Relaxed structures from a DFT study of one Zn atom on free-standing monolayer 1H-MoS2 with two S vacancies, one in each face and as close as they can be

They can include metastable forms and reference structures, such as a clean host or a free molecule. Learned potentials proposed many of the starting structures, and made any amorphous part.

A slab (Mo27S52Zn), relaxed in r2SCAN+rVV10:
80
Lattice="14.2758 8.2421 0 -14.2758 8.2421 0 0 0 17" pbc="T T F"
S -4.751 2.742 6.768
S -1.548 2.688 6.776
S 1.546 2.688 6.775
S 4.749 2.742 6.767
S -9.543 5.509 6.779
S -6.351 5.496 6.765
S -3.167 5.479 6.765
S -0.001 5.466 6.778
S 3.164 5.478 6.765
S 6.349 5.496 6.765
S 9.541 5.509 6.778
S -11.175 8.237 6.775
S -7.95 8.244 6.765
S -4.76 8.242 6.764
S -1.587 8.237 6.765
S 1.584 8.236 6.765
S 4.757 8.242 6.764
S 7.947 8.244 6.765
S 11.173 8.237 6.776
S -6.342 10.993 6.765
S -3.163 11.003 6.765
S -0.001 10.999 6.768
S 3.161 11.003 6.765
S 6.34 10.993 6.765
S -1.556 13.8 6.776
S 1.554 13.8 6.776
Mo -1.543 0.889 8.337
Mo 1.541 0.89 8.337
Mo -3.163 3.646 8.323
Mo -0.001 3.626 8.342
Mo 3.161 3.646 8.323
Mo -6.346 3.663 8.319
Mo 6.343 3.663 8.319
Mo -11.137 6.429 8.342
Mo -7.941 6.414 8.322
Mo -4.757 6.405 8.318
Mo -1.587 6.401 8.322
Mo 1.584 6.401 8.322
Mo 4.754 6.405 8.318
Mo 7.938 6.414 8.322
Mo 11.135 6.429 8.342
Mo -9.538 9.157 8.323
Mo -6.352 9.158 8.318
Mo -3.171 9.163 8.318
Mo -0.001 9.158 8.319
Mo 3.168 9.162 8.318
Mo 6.35 9.158 8.318
Mo 9.536 9.157 8.323
Mo -4.752 11.91 8.322
Mo -1.578 11.922 8.323
Mo 1.576 11.922 8.323
Mo 4.75 11.91 8.322
Mo -0.002 14.704 8.337
S -4.758 2.746 9.872
S -1.578 2.697 9.899
S 1.575 2.698 9.899
S 4.755 2.746 9.872
S -9.527 5.5 9.879
S -6.348 5.496 9.874
S -3.172 5.484 9.876
S -0.001 5.484 9.879
S 3.169 5.483 9.876
S 6.345 5.495 9.874
S 9.525 5.5 9.879
S -7.943 8.246 9.876
S -4.76 8.242 9.87
S -1.588 8.24 9.874
S 1.585 8.24 9.874
S 4.758 8.242 9.87
S 7.94 8.246 9.876
S -11.152 8.258 9.899
S 11.15 8.259 9.899
S -6.344 10.99 9.874
S -3.165 10.996 9.876
S -0.001 10.991 9.872
S 3.163 10.996 9.876
S 6.342 10.99 9.874
S -1.549 13.769 9.898
S 1.547 13.77 9.899
Zn -0.001 -0.001 10.236

A slab (Mo27S52Zn), relaxed in r2SCAN+rVV10:
80
Lattice="14.2758 8.2421 0 -14.2758 8.2421 0 0 0 17" pbc="T T F"
S -1.541 2.658 5.869
S 1.539 2.658 5.869
S -4.749 2.764 5.87
S 4.746 2.764 5.87
S -9.55 5.536 5.875
S -6.353 5.52 5.873
S -3.164 5.488 5.871
S -0.001 5.481 5.875
S 3.162 5.488 5.871
S 6.351 5.52 5.873
S 9.548 5.536 5.875
S -11.225 8.281 5.869
S -7.962 8.271 5.871
S -4.76 8.265 5.874
S -1.587 8.257 5.873
S 1.584 8.257 5.873
S 4.757 8.265 5.874
S 7.96 8.271 5.871
S 11.223 8.281 5.869
S -6.34 11.017 5.873
S -3.153 11.035 5.871
S -0.001 11.025 5.87
S 3.151 11.035 5.871
S 6.338 11.017 5.873
S -1.513 13.856 5.869
S 1.511 13.856 5.869
Mo -1.426 0.845 7.416
Mo 1.424 0.845 7.416
Mo -3.154 3.644 7.423
Mo -0.001 3.621 7.424
Mo 3.152 3.644 7.423
Mo -6.344 3.685 7.425
Mo 6.342 3.685 7.425
Mo -7.952 6.441 7.425
Mo -4.755 6.423 7.425
Mo -1.584 6.413 7.425
Mo 1.582 6.413 7.425
Mo 4.752 6.423 7.425
Mo 7.949 6.441 7.425
Mo -11.16 6.465 7.424
Mo 11.158 6.465 7.424
Mo -9.564 9.185 7.423
Mo -6.357 9.181 7.425
Mo -3.167 9.19 7.425
Mo -0.001 9.183 7.425
Mo 3.165 9.19 7.425
Mo 6.355 9.181 7.425
Mo 9.562 9.185 7.423
Mo -4.744 11.941 7.425
Mo 4.741 11.941 7.425
Mo -1.561 11.966 7.423
Mo 1.559 11.966 7.423
Mo -0.001 14.861 7.416
S -1.541 2.651 8.974
S 1.538 2.652 8.974
S -4.747 2.763 8.978
S 4.745 2.763 8.978
S -9.552 5.537 8.975
S -6.353 5.52 8.978
S -3.164 5.487 8.978
S -0.001 5.479 8.975
S 3.162 5.487 8.978
S 6.351 5.52 8.978
S 9.549 5.537 8.975
S -11.231 8.284 8.974
S -7.964 8.272 8.978
S -4.76 8.265 8.976
S -1.587 8.257 8.978
S 1.584 8.257 8.978
S 4.757 8.265 8.976
S 7.961 8.272 8.978
S 11.228 8.283 8.973
S -6.34 11.017 8.978
S -3.152 11.036 8.978
S -0.001 11.026 8.978
S 3.149 11.036 8.978
S 6.337 11.017 8.978
S -1.508 13.859 8.974
S 1.506 13.859 8.974
Zn -0.003 0.028 11.131
